Relaxed structures from a DFT study of interstitial H near the interface of HfO2/SiO2 on Si(001)

They can include metastable forms and reference structures, such as a clean host or a free molecule. Learned potentials proposed many of the starting structures, and made any amorphous part.

A periodic cell (H5Hf33O130Si122, charge -1), relaxed in r2SCAN:
290
Lattice="10.8885 0 0 0 10.8885 0 1.0762 -0.3654 37.9438" pbc="T T T"
O 2.858 2.739 0.142
O 8.318 8.124 0.186
Si 9.47 9.273 0.238
Si 4.042 3.861 0.272
Si 1.597 1.74 0.41
Si 2.01 7.053 0.354
Si 4.106 9.398 0.408
Si 7.518 1.804 0.549
Si 7.205 6.978 0.478
Si 9.187 3.588 0.592
Si 0.247 8.153 1.526
Si 2.83 0.061 1.609
Si 5.681 2.787 1.64
Si 8.493 0.027 1.697
Si 3.036 5.472 1.705
Si 5.638 8.203 1.729
Si 0.105 2.775 1.844
Si 8.312 5.394 1.786
Si 4.275 1.39 2.97
Si 9.787 6.807 2.988
Si 1.529 9.539 2.989
Si 7.038 9.585 3.033
Si 6.929 4.114 3.149
Si 1.565 4.171 3.06
Si 4.344 6.816 3.118
Si 9.785 1.306 3.184
Si 5.633 0.038 4.377
Si 8.35 2.718 4.434
Si 2.93 2.753 4.371
Si 0.217 5.503 4.433
Si 2.913 8.201 4.38
Si 8.405 8.18 4.362
Si 0.257 -0.04 4.486
Si 5.646 5.479 4.526
Si 1.605 1.387 5.784
Si 6.981 1.378 5.78
Si 4.25 4.099 5.801
Si 9.734 4.105 5.771
Si 1.568 6.86 5.78
Si 7.056 6.851 5.8
Si 9.733 9.514 5.793
Si 4.285 9.556 5.759
Si 8.361 0.014 7.117
Si 0.212 2.743 7.134
Si 5.634 2.746 7.138
Si 2.909 5.49 7.139
Si 5.66 8.206 7.139
Si 2.95 0.033 7.158
Si 8.392 5.464 7.16
Si 0.204 8.175 7.163
Si 4.309 1.397 8.526
Si 9.712 1.379 8.487
Si 1.558 4.133 8.496
Si 6.995 4.101 8.499
Si 4.291 6.83 8.504
Si 9.741 6.823 8.538
Si 1.565 9.547 8.501
Si 7.023 9.565 8.509
Si 11.054 -0.005 9.841
Si 2.95 2.802 9.844
Si 5.688 0.046 9.876
Si 8.339 2.729 9.863
Si 5.648 5.463 9.872
Si 11.092 5.46 9.893
Si 2.944 8.206 9.87
Si 8.363 8.192 9.881
Si 1.556 1.401 11.087
Si 9.674 4.107 11.211
Si 1.577 6.841 11.229
Si 6.989 6.835 11.238
Si 4.345 9.569 11.217
Si 7.014 1.382 11.302
Si 4.314 4.122 11.284
Si 9.698 9.549 11.276
Si 2.967 0.128 12.433
Si 11.046 2.672 12.445
Si 2.959 5.532 12.611
Si 8.341 5.49 12.604
Si 5.671 8.203 12.641
Si 11.097 8.187 12.599
Si 8.315 -0.026 12.701
Si 5.668 2.754 12.688
Si 1.51 4.072 13.71
Si 1.661 9.631 13.749
Si 9.763 1.335 13.936
Si 4.26 1.362 13.992
Si 9.729 6.839 13.982
Si 7.009 4.152 14.055
Si 4.247 6.937 14.056
Si 6.985 9.502 14.168
Si 2.579 2.578 15.117
Si 10.941 5.197 15.116
Si 0.543 0.201 15.17
Si 8.713 2.974 15.211
Si 3.258 8.784 15.228
Si 5.836 5.795 15.344
Si 5.075 10.419 15.262
Si 8.227 7.887 15.499
O 1.542 1.414 15.609
O 9.868 4.056 15.645
O 7.038 6.806 15.791
H 0.895 5.787 16.174
O 8.125 2.201 16.521
O 2.891 3.431 16.459
O 11.192 10.264 16.562
H 5.364 -0.064 16.667
O 5.072 5.443 16.736
O 2.452 8.631 16.675
O 8.888 8.2 16.964
Si 1.273 9.378 17.543
O 6.204 3.385 17.809
O 10.006 5.979 17.836
Si 7.724 2.809 17.981
Si 2.447 3.476 18.029
Si 5.212 4.621 18.12
O 0.938 4.045 18.218
Si 9.77 7.527 18.191
O 8.88 3.868 18.334
O 11.193 8.314 18.264
O 2.629 1.976 18.598
O 2.031 10.297 18.637
O 3.705 4.322 18.663
Si 10.346 4.614 18.804
O 7.509 1.597 19.013
O 5.996 5.468 19.26
Si 2.082 0.775 19.514
O 8.958 7.766 19.617
O 11.45 1.197 19.89
H 10.232 3.414 19.965
O 6.676 10.134 19.986
O 10.647 5.539 20.15
Si 7.534 0.614 20.277
O 9.112 0.291 20.524
Si 6.422 5.149 20.792
O 2.962 0.586 20.853
Si 10.414 1.036 21.09
O 7.871 4.538 21.123
Si 9.222 7.958 21.212
Hf 6.041 8.801 21.277
O 5.307 4.125 21.424
O 6.387 6.637 21.47
Hf 9.858 4.487 21.589
O 3.29 5.746 21.646
O 10.383 8.94 21.566
O 7.035 1.275 21.657
O 4.191 8.221 21.889
O 10.117 2.397 21.996
O 7.87 8.548 22.036
O 2.853 3.137 22.139
O 9.344 6.582 22.133
O 1.588 7.697 22.119
Si 3.909 4.345 22.174
O 11.095 0.257 22.346
Si 3.044 7.172 22.349
O 5.437 10.252 22.565
Hf 3.149 1.02 22.775
O 11.31 4.795 23.083
Hf 0.715 9.219 23.095
Hf 7.593 6.573 23.292
O 2.617 9.943 23.274
Hf 6.579 0.84 23.532
O 4.895 1.943 23.579
O 1.618 1.806 23.748
O 3.85 4.574 23.835
O 6.462 4.964 23.81
Hf 10.448 1.543 23.957
O 8.411 1.932 24.027
O 8.861 4.841 23.98
O 3.355 7.181 24.029
O 5.891 7.574 24.031
Hf 1.849 3.826 24.141
Hf 4.467 9.158 24.096
O 11.469 7.821 24.63
Hf 10.425 6.018 24.663
O 10.654 10.585 24.728
O 8.715 7.433 24.762
O 6.222 10.121 24.887
Hf 7.53 3.592 24.986
Hf 5.047 5.901 24.972
O 3.722 0.33 25.061
O 11.008 3.076 25.25
O 1.376 5.472 25.42
O 6.569 1.649 25.547
Hf 4.54 2.195 25.708
O 2.718 3.016 25.897
O 5.6 4.001 25.941
Hf 2.15 7.302 25.977
O 3.713 8.753 26.001
O 6.696 6.266 26.322
O 3.753 6.006 26.493
O 8.608 9.755 26.507
O 9.81 6 26.572
Hf 6.83 -0.252 26.736
Hf 8.308 7.566 26.742
Hf 10.529 10.405 26.76
O 1.464 0.766 26.852
O 8 3.74 26.897
O 1.286 9.108 26.852
Hf 3.031 10.46 26.874
O 9.931 1.44 27.018
Hf 0.95 2.707 27.13
O 4.683 0.892 27.357
O 6.486 8.819 27.55
Hf 6.512 4.898 27.871
O 1.926 6.88 28.047
O 9.982 7.941 27.998
O 7.268 1.119 28.188
O 10.396 3.902 28.187
O 2.239 3.786 28.315
Hf 8.88 2.484 28.354
O 4.901 3.665 28.464
Hf 3.38 5.466 28.473
O 8.04 6.148 28.527
Hf 9.973 5.853 28.703
O 5.223 6.386 28.837
O 2.787 9.692 28.847
O 10.628 10.325 28.865
Hf 0.841 8.505 28.953
Hf 5.594 1.863 29.189
O 0.93 1.861 29.353
O 7.299 3.453 29.393
Hf 5.763 8.324 29.37
O 5.402 10.48 29.665
O 3.726 1.497 29.902
O 11.064 6.938 30.101
Hf 2.362 2.967 30.188
O 9.278 1.867 30.26
O 2.901 5.118 30.371
O 7.379 8.201 30.356
Hf 3.591 10.35 30.505
Hf 10.9 0.484 30.566
O 9.541 4.645 30.738
O 4.406 8.463 30.887
O 0.948 9.356 30.87
O 5.856 2.488 31.235
Hf 7.932 3.235 31.369
O 1.946 0.849 31.609
O 1.065 3.683 31.653
Si 7.714 8.403 31.921
Si 10.583 4.495 31.951
O 3.513 3.384 32.061
O 7.08 4.918 32.07
Hf 11.168 7.862 32.109
O 9.176 7.846 32.189
O 9.888 0.08 32.269
O 2.397 7.21 32.253
O 7.464 9.95 32.305
Hf 2.517 5.182 32.441
Si 4.837 2.595 32.505
O 7.823 1.708 32.625
O 11.239 5.812 32.609
O 6.511 7.585 32.747
O 3.221 9.835 32.703
Si 8.415 0.243 32.909
O 4.259 1.123 32.904
O 4.732 5.94 32.937
Hf 4.062 7.95 32.939
Si 2.75 0.471 32.99
O 9.777 3.589 33.069
Si 6.381 5.932 33.079
O 5.443 3.315 33.843
O 11.2 8.71 33.913
O 1.929 0.773 34.317
O 2.439 5.198 34.412
O 8.266 0.065 34.538
O 7.189 5.831 34.499
Si 9.988 3.438 34.722
O 3.422 7.618 34.809
O 11.511 2.881 35.078
O 9.26 7.463 35.236
O 3.488 2.537 35.336
O 8.793 2.511 35.258
O 9.64 4.91 35.285
Si 10.76 8.134 35.342
Si 1.958 1.952 35.438
Si 5.115 2.796 35.365
Si 2.447 6.455 35.424
Si 7.815 1.242 35.546
O 6.202 1.57 35.52
Si 8.486 6.057 35.461
O 11.828 6.982 35.728
O 5.441 3.804 36.612
O 10.805 9.222 36.586
O 1.864 1.266 36.907
O 2.875 5.892 36.896
O 7.862 5.999 36.965
O 8.158 0.782 37.051
H 5.83 9.608 37.144
H 10.756 3.651 37.212
O 4.099 7.898 37.874

A periodic cell (H5Hf33O130Si122, charge -1), relaxed in r2SCAN:
290
Lattice="10.8885 0 0 0 10.8885 0 1.0762 -0.3654 37.9438" pbc="T T T"
O 2.873 2.743 0.142
O 8.336 8.126 0.189
Si 9.482 9.281 0.245
Si 4.053 3.868 0.277
Si 1.61 1.747 0.417
Si 2.025 7.061 0.361
Si 4.125 9.401 0.412
Si 7.219 6.984 0.487
Si 7.532 1.812 0.557
Si 9.205 3.595 0.598
Si 0.265 8.165 1.53
Si 2.849 0.067 1.611
Si 5.698 2.798 1.646
Si 8.51 0.036 1.704
Si 3.052 5.481 1.711
Si 5.656 8.212 1.739
Si 8.331 5.401 1.791
Si 0.124 2.784 1.853
Si 4.296 1.396 2.973
Si 9.809 6.814 2.991
Si 1.552 9.546 2.995
Si 7.06 9.592 3.042
Si 1.586 4.178 3.068
Si 4.365 6.821 3.125
Si 9.806 1.311 3.191
Si 6.95 4.121 3.155
Si 5.657 0.047 4.383
Si 8.373 2.725 4.441
Si 2.955 2.759 4.376
Si 0.24 5.513 4.438
Si 2.937 8.208 4.386
Si 8.431 8.187 4.367
Si 0.282 -0.032 4.492
Si 5.67 5.487 4.533
Si 1.633 1.393 5.791
Si 7.007 1.383 5.787
Si 4.278 4.102 5.806
Si 9.759 4.114 5.776
Si 1.593 6.867 5.787
Si 7.084 6.857 5.806
Si 9.761 9.519 5.799
Si 4.312 9.563 5.765
Si 8.39 0.019 7.121
Si 0.242 2.753 7.136
Si 5.665 2.753 7.147
Si 2.937 5.495 7.142
Si 5.69 8.214 7.142
Si 2.981 0.041 7.165
Si 8.421 5.473 7.169
Si 0.233 8.182 7.171
Si 4.342 1.404 8.535
Si 9.745 1.387 8.483
Si 1.588 4.139 8.503
Si 7.03 4.106 8.51
Si 4.324 6.833 8.5
Si 9.771 6.831 8.548
Si 1.6 9.553 8.51
Si 7.056 9.569 8.515
Si 11.088 0.011 9.839
Si 5.726 0.052 9.883
Si 8.381 2.733 9.869
Si 2.983 2.81 9.851
Si 5.678 5.471 9.874
Si 11.124 5.467 9.901
Si 2.984 8.205 9.87
Si 8.396 8.201 9.895
Si 1.59 1.409 11.095
Si 9.716 4.108 11.223
Si 1.617 6.845 11.231
Si 7.019 6.835 11.245
Si 4.387 9.565 11.215
Si 7.058 1.387 11.308
Si 4.348 4.131 11.29
Si 9.736 9.573 11.277
Si 3.002 0.119 12.422
Si 11.1 2.686 12.469
Si 2.993 5.536 12.626
Si 8.36 5.475 12.607
Si 11.146 8.213 12.582
Si 8.368 -0.004 12.721
Si 5.706 2.756 12.684
Si 5.716 8.212 12.652
Si 1.575 4.061 13.757
Si 1.699 9.646 13.762
Si 9.77 6.853 13.922
Si 4.306 1.344 13.962
Si 9.816 1.364 13.966
Si 7.032 4.133 14.078
Si 4.278 6.952 14.059
Si 7.045 9.51 14.181
Si 2.674 2.553 15.144
Si 10.98 5.245 15.079
Si 0.591 0.218 15.193
Si 3.306 8.805 15.239
Si 8.76 2.995 15.254
Si 5.867 5.804 15.335
Si 5.13 10.427 15.258
Si 8.297 7.865 15.478
O 9.853 4.164 15.63
O 1.613 1.409 15.651
O 7.096 6.799 15.732
H 0.888 5.888 16.144
O 3.138 3.364 16.46
O 8.282 2.22 16.6
O 11.205 10.24 16.558
H 5.402 -0.029 16.659
O 2.521 8.687 16.7
O 5.14 5.526 16.763
O 8.968 8.073 16.961
Si 1.292 9.369 17.547
O 6.225 3.348 17.623
H 10.551 2.972 17.806
O 10.061 5.833 17.916
Si 7.697 2.768 18.028
Si 2.619 3.546 18.012
Si 5.339 4.606 18.075
O 1.314 4.432 18.151
Si 9.856 7.397 18.173
O 11.265 8.22 18.22
Si 10.457 4.286 18.477
O 2.585 2.03 18.601
O 8.676 3.827 18.7
O 3.904 4.267 18.712
O 1.959 10.328 18.67
O 7.311 1.5 18.961
O 6.178 5.373 19.235
Si 2.031 0.835 19.507
O 9.086 7.634 19.623
O 11.404 1.266 19.909
O 6.629 10.058 20.003
O 10.652 4.507 20.111
Si 7.464 0.562 20.245
O 9.063 0.285 20.432
Si 6.361 5.163 20.813
O 2.906 0.628 20.856
Si 10.337 1.026 21.061
Si 9.255 7.943 21.202
Hf 5.977 8.778 21.323
O 5.248 4.128 21.415
O 7.78 4.715 21.435
O 6.21 6.658 21.444
O 7.022 1.223 21.65
O 10.354 8.992 21.556
O 3.242 5.765 21.664
Hf 9.779 4.445 21.76
O 9.979 2.395 21.937
O 4.097 8.265 21.901
O 7.857 8.445 21.98
O 9.464 6.578 22.123
O 2.818 3.152 22.179
Si 3.865 4.366 22.188
O 1.514 7.686 22.156
O 11.004 0.281 22.346
Si 2.984 7.188 22.368
O 5.381 10.268 22.582
Hf 3.121 1.036 22.768
O 11.292 4.789 23.12
Hf 0.667 9.242 23.113
Hf 7.575 6.505 23.189
O 2.558 9.965 23.285
Hf 6.545 0.844 23.534
O 4.872 1.956 23.587
O 1.571 1.806 23.735
O 3.825 4.6 23.85
O 6.435 4.965 23.851
Hf 10.408 1.54 23.956
O 8.378 1.938 24.031
O 8.852 4.81 23.982
O 3.313 7.204 24.046
O 5.867 7.575 23.973
Hf 4.424 9.169 24.107
Hf 1.834 3.819 24.171
Hf 10.394 6.034 24.67
O 8.642 7.378 24.72
O 11.418 7.843 24.654
O 10.622 10.6 24.738
O 6.196 10.126 24.891
Hf 7.495 3.588 25.012
Hf 5.032 5.934 24.98
O 3.699 0.331 25.069
O 10.984 3.062 25.263
O 1.342 5.484 25.436
O 6.546 1.656 25.555
Hf 4.518 2.199 25.718
O 2.692 3.01 25.907
O 5.569 4.006 25.967
Hf 2.12 7.309 25.99
O 3.693 8.758 26.017
O 6.645 6.288 26.346
O 3.724 6.014 26.499
O 8.584 9.746 26.488
O 9.767 6.008 26.57
Hf 6.812 -0.249 26.74
Hf 8.274 7.56 26.716
Hf 10.5 10.403 26.779
O 1.434 0.766 26.861
O 7.974 3.753 26.913
O 1.264 9.116 26.862
Hf 3.007 10.466 26.887
O 9.899 1.438 27.038
Hf 0.918 2.706 27.148
O 4.658 0.9 27.365
O 6.462 8.831 27.557
Hf 6.478 4.906 27.888
O 9.959 7.949 27.988
O 1.9 6.887 28.058
O 7.244 1.123 28.193
O 10.367 3.913 28.191
O 2.213 3.792 28.319
Hf 8.854 2.492 28.37
O 4.872 3.673 28.489
Hf 3.353 5.474 28.48
O 8.01 6.161 28.53
Hf 9.94 5.866 28.707
O 5.195 6.394 28.85
O 2.762 9.699 28.857
O 10.599 10.33 28.876
Hf 11.702 8.51 28.961
Hf 5.572 1.865 29.201
O 0.908 1.868 29.36
O 7.275 3.459 29.406
Hf 5.747 8.331 29.379
O 5.381 10.487 29.674
O 3.703 1.5 29.911
O 11.03 6.947 30.105
Hf 2.344 2.976 30.194
O 9.257 1.873 30.271
O 2.874 5.124 30.377
O 7.362 8.209 30.367
Hf 3.57 10.354 30.515
Hf 10.881 0.49 30.578
O 9.521 4.65 30.744
O 4.389 8.469 30.893
O 0.925 9.361 30.878
O 5.839 2.488 31.245
Hf 7.912 3.241 31.383
O 1.924 0.853 31.619
O 1.047 3.684 31.659
Si 7.696 8.411 31.933
Si 10.565 4.499 31.956
O 3.498 3.391 32.065
O 7.063 4.925 32.081
Hf 11.15 7.867 32.119
O 9.158 7.854 32.202
O 9.87 0.087 32.279
O 2.381 7.214 32.258
O 7.447 9.957 32.316
Si 4.819 2.599 32.514
Hf 2.499 5.187 32.451
O 7.806 1.714 32.637
O 11.223 5.816 32.611
O 3.202 9.839 32.708
O 6.493 7.592 32.758
Si 8.399 0.25 32.922
O 4.239 1.127 32.909
O 4.717 5.946 32.948
Hf 4.047 7.954 32.947
Si 2.731 0.475 33
O 9.762 3.594 33.077
Si 6.367 5.94 33.092
O 5.432 3.317 33.848
O 11.191 8.714 33.92
O 1.916 0.777 34.329
O 2.425 5.205 34.42
O 8.255 0.07 34.549
O 7.18 5.84 34.509
Si 9.979 3.444 34.73
O 3.408 7.626 34.814
O 11.503 2.887 35.082
O 9.253 7.471 35.242
O 3.481 2.545 35.34
O 8.785 2.517 35.266
O 9.632 4.918 35.29
Si 1.952 1.959 35.448
Si 5.109 2.802 35.374
Si 2.437 6.461 35.434
Si 10.752 8.142 35.352
O 6.195 1.576 35.53
Si 8.48 6.065 35.471
Si 7.808 1.248 35.559
O 11.818 6.986 35.737
O 5.442 3.815 36.614
O 10.807 9.233 36.591
O 1.866 1.276 36.919
O 2.875 5.902 36.902
O 7.863 6.007 36.976
O 8.159 0.789 37.062
H 5.851 9.61 37.147
H 10.773 3.657 37.217
O 4.122 7.899 37.875

A periodic cell (H5Hf33O130Si122, charge -1), relaxed in r2SCAN:
290
Lattice="10.8885 0 0 0 10.8885 0 1.0762 -0.3654 37.9438" pbc="T T T"
O 2.889 2.725 0.142
O 8.353 8.106 0.195
Si 9.493 9.266 0.249
Si 4.065 3.855 0.272
Si 1.625 1.731 0.414
Si 2.038 7.044 0.359
Si 4.142 9.381 0.403
Si 7.232 6.967 0.489
Si 7.545 1.795 0.553
Si 9.222 3.576 0.592
Si 0.281 8.148 1.526
Si 2.867 0.048 1.599
Si 5.713 2.784 1.638
Si 8.523 0.02 1.702
Si 3.066 5.463 1.708
Si 5.672 8.196 1.736
Si 8.349 5.382 1.784
Si 0.139 2.766 1.851
Si 4.315 1.375 2.961
Si 9.828 6.792 2.983
Si 1.573 9.526 2.985
Si 7.077 9.573 3.037
Si 6.97 4.1 3.147
Si 1.605 4.157 3.064
Si 4.383 6.801 3.117
Si 9.824 1.291 3.185
Si 5.675 0.028 4.374
Si 2.976 2.736 4.365
Si 8.392 2.704 4.431
Si 0.259 5.491 4.431
Si 2.956 8.187 4.376
Si 8.451 8.165 4.357
Si 5.691 5.466 4.521
Si 0.303 10.833 4.479
Si 1.655 1.366 5.775
Si 7.028 1.361 5.776
Si 4.302 4.079 5.792
Si 9.781 4.088 5.764
Si 1.616 6.844 5.776
Si 7.107 6.833 5.791
Si 4.332 9.539 5.753
Si 9.785 9.495 5.785
Si 8.415 -0.003 7.104
Si 0.265 2.723 7.118
Si 5.688 2.73 7.134
Si 2.962 5.469 7.126
Si 5.713 8.187 7.125
Si 3.001 0.014 7.151
Si 8.443 5.448 7.154
Si 0.257 8.16 7.159
Si 4.364 1.377 8.515
Si 9.773 1.357 8.471
Si 1.617 4.104 8.477
Si 7.056 4.08 8.496
Si 4.349 6.806 8.485
Si 9.798 6.802 8.529
Si 1.623 9.527 8.499
Si 7.081 9.543 8.489
Si 11.114 -0.018 9.834
Si 3.004 2.777 9.835
Si 5.75 0.023 9.851
Si 8.412 2.707 9.851
Si 5.702 5.443 9.859
Si 11.156 5.43 9.868
Si 3.009 8.177 9.853
Si 8.424 8.178 9.865
Si 1.617 1.382 11.092
Si 9.76 4.077 11.202
Si 1.646 6.798 11.201
Si 7.05 6.818 11.211
Si 4.412 9.544 11.19
Si 7.085 1.352 11.271
Si 4.37 4.096 11.268
Si 9.762 9.532 11.263
Si 3.033 0.087 12.413
Si 11.129 2.658 12.474
Si 5.737 2.717 12.644
Si 3.018 5.501 12.608
Si 8.413 5.47 12.559
Si 5.742 8.189 12.615
Si 11.175 8.152 12.553
Si 8.384 -0.036 12.69
Si 1.733 9.571 13.718
Si 1.608 4.039 13.768
Si 4.348 1.318 13.948
Si 9.833 1.309 13.948
Si 9.805 6.817 13.929
Si 7.086 4.117 13.985
Si 4.318 6.921 14.02
Si 7.057 9.486 14.148
Si 0.602 0.112 15.142
Si 2.694 2.494 15.129
Si 10.989 5.185 15.099
Si 8.766 2.968 15.192
Si 3.329 8.749 15.226
Si 5.146 10.386 15.244
Si 5.934 5.768 15.251
Si 8.314 7.865 15.45
O 1.644 1.309 15.481
O 9.886 4.082 15.673
O 7.144 6.762 15.701
H 0.863 5.83 16.188
O 8.136 2.234 16.502
O 3.076 3.197 16.53
O 11.255 10.14 16.508
H 5.432 -0.076 16.644
O 5.204 5.422 16.653
O 2.545 8.592 16.678
O 8.937 8.115 16.95
Si 1.345 9.321 17.552
H 1.212 1.255 17.866
O 6.43 3.553 17.943
Si 7.832 2.738 18.016
O 10.002 5.911 17.986
Si 2.621 3.464 18.077
O 1.072 4.039 18.085
Si 5.33 4.735 18.102
Si 9.805 7.505 18.2
O 11.262 8.196 18.211
O 9.198 3.494 18.489
O 3.798 4.497 18.565
Si 10.491 4.5 18.654
O 2.013 10.192 18.72
O 7.459 1.487 18.939
O 2.895 2.212 19.031
Si 1.831 0.926 19.207
O 6.003 5.65 19.262
O 9.013 7.761 19.624
O 11.29 1.402 19.944
O 6.587 10.099 19.977
O 10.683 4.752 20.229
Si 7.45 0.573 20.26
O 9.016 0.248 20.555
O 2.614 0.585 20.776
Si 6.359 5.218 20.788
Si 10.293 1.062 21.102
O 7.789 4.547 21.084
Si 9.164 8.008 21.227
Hf 5.944 8.808 21.301
O 5.229 4.193 21.382
O 6.326 6.672 21.524
O 6.934 1.294 21.605
O 10.331 8.96 21.612
O 3.208 5.8 21.655
Hf 9.672 4.479 21.835
O 4.098 8.258 21.9
O 9.929 2.441 21.972
O 7.809 8.58 22.033
O 2.79 3.196 22.124
O 9.271 6.595 22.085
Si 3.843 4.401 22.158
O 1.501 7.717 22.182
O 10.938 0.292 22.382
Si 2.968 7.213 22.384
Hf 3.004 1.063 22.546
O 5.368 10.271 22.565
O 11.249 4.844 23.146
Hf 0.659 9.271 23.138
Hf 7.528 6.653 23.337
O 2.552 10.01 23.296
Hf 6.502 0.876 23.498
O 4.796 1.92 23.557
O 1.522 1.846 23.676
O 3.803 4.613 23.824
O 6.42 5.015 23.822
Hf 10.378 1.556 23.983
O 8.341 1.98 24.024
O 8.813 4.879 23.965
Hf 1.806 3.83 24.14
O 3.301 7.226 24.06
O 5.833 7.622 24.057
Hf 4.381 9.241 24.143
Hf 10.396 6.052 24.723
O 11.421 7.855 24.681
O 8.687 7.47 24.789
O 10.625 10.616 24.769
O 6.203 10.157 24.87
Hf 7.446 3.613 25.014
Hf 4.988 5.931 24.982
O 3.719 0.273 25.163
O 10.964 3.09 25.263
O 6.505 1.682 25.53
O 1.337 5.492 25.46
Hf 4.469 2.173 25.667
O 2.661 3.02 25.879
O 5.533 4.01 25.943
Hf 2.114 7.322 26.016
O 3.681 8.75 26.062
O 6.661 6.28 26.328
O 3.713 6.014 26.516
O 8.577 9.78 26.527
O 9.75 6.009 26.607
Hf 6.794 -0.228 26.727
Hf 8.263 7.595 26.776
Hf 10.5 10.425 26.8
O 1.44 0.782 26.894
O 7.955 3.757 26.908
O 1.253 9.126 26.901
Hf 3.003 10.464 26.946
O 9.902 1.461 27.035
Hf 0.913 2.724 27.139
O 4.652 0.943 27.391
O 6.461 8.84 27.555
Hf 6.47 4.923 27.887
O 9.938 7.952 28.028
O 1.892 6.894 28.082
O 7.237 1.143 28.176
O 10.359 3.92 28.203
O 2.213 3.789 28.322
Hf 8.846 2.501 28.372
O 4.866 3.709 28.502
Hf 3.348 5.477 28.495
O 7.99 6.171 28.553
Hf 9.924 5.863 28.737
O 5.186 6.414 28.849
O 2.748 9.692 28.915
O 10.588 10.338 28.894
Hf 11.689 8.513 28.989
Hf 5.559 1.89 29.178
O 0.89 1.877 29.381
O 7.268 3.471 29.403
Hf 5.746 8.342 29.385
O 5.385 10.488 29.667
O 3.702 1.507 29.92
O 11.025 6.937 30.127
Hf 2.334 2.973 30.199
O 9.234 1.873 30.275
O 2.864 5.12 30.389
O 7.361 8.21 30.375
Hf 3.593 10.365 30.542
Hf 10.87 0.493 30.594
O 9.511 4.649 30.756
O 4.406 8.476 30.916
O 0.88 9.359 30.904
O 5.83 2.495 31.24
Hf 7.896 3.236 31.383
O 1.92 0.845 31.627
O 1.038 3.681 31.669
Si 7.687 8.411 31.942
Si 10.555 4.492 31.967
O 3.486 3.385 32.078
O 7.06 4.926 32.086
Hf 11.137 7.858 32.135
O 9.146 7.852 32.221
O 9.858 0.104 32.296
O 2.375 7.209 32.265
O 7.436 9.959 32.319
Si 4.812 2.595 32.511
Hf 2.487 5.18 32.457
O 11.212 5.806 32.63
O 7.783 1.716 32.65
O 3.196 9.832 32.723
O 6.487 7.591 32.769
Si 8.383 0.253 32.928
O 4.236 1.117 32.9
Si 2.725 0.468 33.007
O 4.714 5.94 32.959
Hf 4.041 7.946 32.955
O 9.754 3.581 33.084
Si 6.364 5.938 33.099
O 5.43 3.306 33.848
O 11.192 8.709 33.934
O 1.915 0.771 34.338
O 2.42 5.196 34.428
O 7.179 5.835 34.515
O 8.242 0.062 34.554
Si 9.976 3.434 34.736
O 3.403 7.618 34.826
O 11.5 2.878 35.089
O 3.48 2.541 35.345
O 8.784 2.507 35.279
O 9.631 4.908 35.296
O 9.254 7.463 35.254
Si 5.107 2.797 35.374
Si 2.435 6.451 35.441
Si 10.754 8.132 35.362
O 6.19 1.57 35.541
Si 1.95 1.955 35.452
Si 8.48 6.056 35.474
Si 7.803 1.239 35.565
O 11.817 6.976 35.752
O 5.444 3.812 36.612
O 10.811 9.226 36.598
O 1.871 1.267 36.922
O 2.877 5.883 36.906
O 7.865 5.994 36.981
O 8.159 0.771 37.065
H 5.87 9.584 37.136
H 10.793 3.642 37.214
O 4.14 7.876 37.873
